Relaxed structures: Ba(110) on Mo2C(101) (ζ-Fe2N structure)

The metal film is strained to fit the substrate, and the learned potential PET-MAD placed it. DFT then relaxed the substrate's upper half and the film's two nearest planes, with the rest of the film rigid.

The strained film alone (32 Ba atoms), relaxed in r2SCAN+rVV10:
32
Lattice="-7.0197 0 0 0 -18.1198 0 0 0 33.5733" pbc="T T F"
Ba -3.848 -15.17 17.186
Ba -3.849 -10.627 17.189
Ba -3.864 -6.037 17.233
Ba -3.861 -1.621 17.246
Ba -0.362 -17.477 17.314
Ba -0.347 -12.908 17.312
Ba -0.361 -8.349 17.345
Ba -0.38 -3.838 17.33
Ba -3.845 -17.43 20.817
Ba -3.838 -12.905 20.807
Ba -3.844 -8.376 20.81
Ba -0.329 -15.174 20.869
Ba -0.331 -10.646 20.881
Ba -0.336 -6.097 20.906
Ba -3.85 -3.843 20.85
Ba -0.34 -1.587 20.899
Ba -0.324 -17.441 24.517
Ba -3.834 -15.176 24.517
Ba -0.324 -12.911 24.517
Ba -3.834 -10.646 24.517
Ba -0.324 -8.381 24.517
Ba -3.834 -6.116 24.517
Ba -0.324 -3.851 24.517
Ba -3.834 -1.586 24.517
Ba -3.834 -17.441 28.059
Ba -0.324 -15.176 28.059
Ba -3.834 -12.911 28.059
Ba -0.324 -10.646 28.059
Ba -3.834 -8.381 28.059
Ba -0.324 -6.116 28.059
Ba -3.834 -3.851 28.059
Ba -0.324 -1.586 28.059

The substrate's slab alone (36 C and 72 Mo atoms), relaxed in r2SCAN+rVV10:
108
Lattice="-7.0197 0 0 0 -18.1198 0 0 0 33.5733" pbc="T T F"
C -4.729 -15.847 5.515
Mo -6.095 -14.342 5.5
C -4.725 -12.821 5.513
C -4.729 -9.807 5.515
Mo -6.095 -8.302 5.5
C -4.725 -6.781 5.513
C -4.729 -3.767 5.515
Mo -6.095 -2.262 5.5
C -4.725 -0.741 5.513
Mo -6.236 -17.361 5.655
C -1.283 -17.418 5.688
C -1.283 -11.378 5.688
Mo -6.236 -11.321 5.655
Mo -6.236 -5.281 5.655
C -1.283 -5.338 5.688
Mo -3.352 -17.363 6.053
Mo -3.352 -11.323 6.053
Mo -3.352 -5.283 6.053
Mo -3.399 -14.344 6.266
Mo -3.399 -8.304 6.266
Mo -3.399 -2.264 6.266
Mo -1.224 -15.809 7.119
Mo -1.224 -9.769 7.119
Mo -1.224 -3.729 7.119
Mo -1.192 -12.78 7.238
Mo -1.192 -6.74 7.238
Mo -1.192 -0.7 7.238
C -6.771 -14.335 7.381
C -6.771 -8.296 7.381
C -6.771 -2.256 7.381
Mo -5.309 -15.877 7.677
Mo -5.303 -12.81 7.677
Mo -5.309 -9.838 7.677
Mo -5.303 -6.77 7.677
Mo -5.309 -3.798 7.677
Mo -5.303 -0.73 7.677
Mo -3.076 -17.404 8.804
Mo -3.107 -14.306 8.815
Mo -3.076 -11.364 8.804
Mo -3.107 -8.267 8.815
Mo -3.076 -5.324 8.804
Mo -3.107 -2.227 8.815
C -5.149 -17.381 9.147
C -1.639 -15.839 9.147
C -5.149 -11.341 9.147
C -1.639 -9.799 9.147
C -5.149 -5.301 9.147
C -1.639 -3.759 9.147
Mo -0.207 -17.384 9.407
Mo -0.174 -14.364 9.443
Mo -0.207 -11.344 9.407
Mo -0.174 -8.324 9.443
Mo -0.207 -5.304 9.407
Mo -0.174 -2.284 9.443
Mo -5.027 -15.825 10.595
Mo -4.973 -12.791 10.619
Mo -5.027 -9.785 10.595
Mo -4.973 -6.752 10.619
Mo -5.027 -3.745 10.595
Mo -4.973 -0.712 10.619
C -3.574 -14.344 10.935
C -0.041 -12.838 10.872
C -3.574 -8.305 10.935
C -0.041 -6.798 10.872
C -3.574 -2.264 10.935
C -0.041 -0.758 10.872
Mo -2.114 -12.826 11.14
Mo -2.114 -6.786 11.14
Mo -2.114 -0.746 11.14
Mo -2.143 -15.867 11.162
Mo -2.143 -9.827 11.162
Mo -2.143 -3.787 11.162
Mo -6.924 -17.426 12.394
Mo -6.958 -14.322 12.399
Mo -6.924 -11.386 12.394
Mo -6.958 -8.282 12.399
Mo -6.924 -5.346 12.394
Mo -6.958 -2.242 12.399
C -1.978 -17.405 12.645
C -5.508 -15.855 12.64
C -1.978 -11.365 12.645
C -5.508 -9.815 12.64
C -1.978 -5.325 12.645
C -5.508 -3.775 12.64
Mo -4.038 -17.382 12.88
Mo -4.038 -11.342 12.88
Mo -4.038 -5.302 12.88
Mo -4.011 -14.405 12.98
Mo -4.011 -8.365 12.98
Mo -4.011 -2.325 12.98
Mo -1.744 -15.674 13.833
Mo -1.744 -9.634 13.833
Mo -1.744 -3.594 13.833
Mo -1.925 -12.921 14.031
Mo -1.925 -6.881 14.031
Mo -1.925 -0.841 14.031
Mo -5.931 -12.787 14.386
C -3.908 -12.794 14.413
C -3.908 -6.754 14.413
Mo -5.931 -6.747 14.386
Mo -5.931 -0.708 14.386
C -3.908 -0.714 14.413
Mo -6.165 -15.857 14.517
Mo -6.165 -9.817 14.517
Mo -6.165 -3.777 14.517
C -0.406 -14.242 14.705
C -0.406 -8.202 14.705
C -0.406 -2.162 14.705

The strained film alone (32 Ba atoms), relaxed in r2SCAN+rVV10:
32
Lattice="-7.0197 0 0 0 -18.1198 0 0 0 33.5733" pbc="T T F"
Ba -0.738 -17.765 16.737
Ba -4.249 -15.5 16.737
Ba -0.738 -13.235 16.737
Ba -4.249 -10.97 16.737
Ba -0.738 -8.705 16.737
Ba -4.249 -6.44 16.737
Ba -0.738 -4.175 16.737
Ba -4.249 -1.91 16.737
Ba -4.261 -17.745 20.331
Ba -0.751 -15.48 20.331
Ba -4.261 -13.215 20.331
Ba -0.751 -10.95 20.331
Ba -4.261 -8.685 20.331
Ba -0.751 -6.42 20.331
Ba -4.261 -4.155 20.331
Ba -0.751 -1.89 20.331
Ba -0.749 -17.748 24.006
Ba -4.258 -15.483 24.006
Ba -0.749 -13.218 24.006
Ba -4.258 -10.953 24.006
Ba -0.749 -8.688 24.006
Ba -4.258 -6.423 24.006
Ba -0.749 -4.158 24.006
Ba -4.258 -1.893 24.006
Ba -4.258 -17.748 27.548
Ba -0.749 -15.483 27.548
Ba -4.258 -13.218 27.548
Ba -0.749 -10.953 27.548
Ba -4.258 -8.688 27.548
Ba -0.749 -6.423 27.548
Ba -4.258 -4.158 27.548
Ba -0.749 -1.893 27.548
